Relaxed point defects in TaNiPd2 (I4/mmm)

Each is one defect in a periodic cell, named by the atoms that it adds and removes. Nearby atoms may have rearranged, and its site needn't be the most stable one. Unless it was free, the lattice is the bulk crystal's, which may come from another functional.

One Ni vacancy (Ni15Pd32Ta16), relaxed in r2SCAN:
63
Lattice="7.589 7.589 0 0 -7.589 7.8875 15.178 -15.178 15.7751" pbc="T T T"
Ta 3.794 3.794 0
Pd 3.795 1.896 1.973
Pd 5.693 3.794 1.973
Ni 3.794 -3.794 3.944
Ta 1.9 -1.9 3.944
Ta 5.693 -1.896 3.944
Ni 7.589 0 3.944
Ta 5.693 1.896 3.944
Ta 9.485 1.896 3.944
Pd 1.896 -3.795 5.915
Pd 5.693 -3.794 5.915
Pd 3.795 -1.896 5.915
Pd 7.589 -1.896 5.916
Pd 5.693 0 5.916
Pd 9.485 0 5.916
Pd 7.589 1.896 5.916
Pd 11.383 1.896 5.915
Ta 3.794 -7.589 7.888
Ni 1.897 -5.692 7.885
Ni 5.692 -5.692 7.89
Ni 9.486 -5.692 7.89
Ta 7.589 -3.794 7.888
Ta 11.383 -3.794 7.888
Ni 5.692 -1.897 7.885
Ni 9.486 -1.897 7.885
Ni 13.281 -1.897 7.89
Pd 3.795 -9.485 9.86
Pd 7.589 -9.485 9.859
Pd 5.693 -7.589 9.859
Pd 9.485 -7.589 9.859
Pd 7.589 -5.693 9.859
Pd 11.383 -5.693 9.86
Pd 9.485 -3.795 9.86
Pd 13.282 -3.794 9.86
Ni 11.383 -11.383 11.831
Ta 9.485 -9.485 11.831
Ta 13.278 -9.489 11.831
Ni 11.395 -7.589 11.831
Ta 13.278 -5.689 11.831
Ta 17.078 -5.689 11.831
Ni 15.178 -3.806 11.831
Pd 9.485 -11.383 13.802
Pd 13.282 -11.384 13.802
Pd 11.383 -9.485 13.802
Pd 15.178 -9.481 13.786
Pd 13.286 -7.589 13.786
Pd 17.07 -7.589 13.786
Pd 15.178 -5.697 13.786
Pd 18.973 -5.693 13.802
Ta 11.383 -15.178 15.775
Ta 15.178 -15.178 15.798
Ni 13.281 -13.281 15.773
Ta 15.178 -11.383 15.775
Ni 17.075 -9.486 15.777
Ta 15.178 -7.589 15.752
Pd 11.383 -17.074 17.748
Pd 17.074 -11.383 17.748
Pd 15.178 -17.07 17.765
Pd 13.286 -15.178 17.765
Pd 17.07 -15.178 17.765
Pd 15.178 -13.286 17.765
Ni 15.178 -18.961 19.719
Ni 18.961 -15.178 19.719
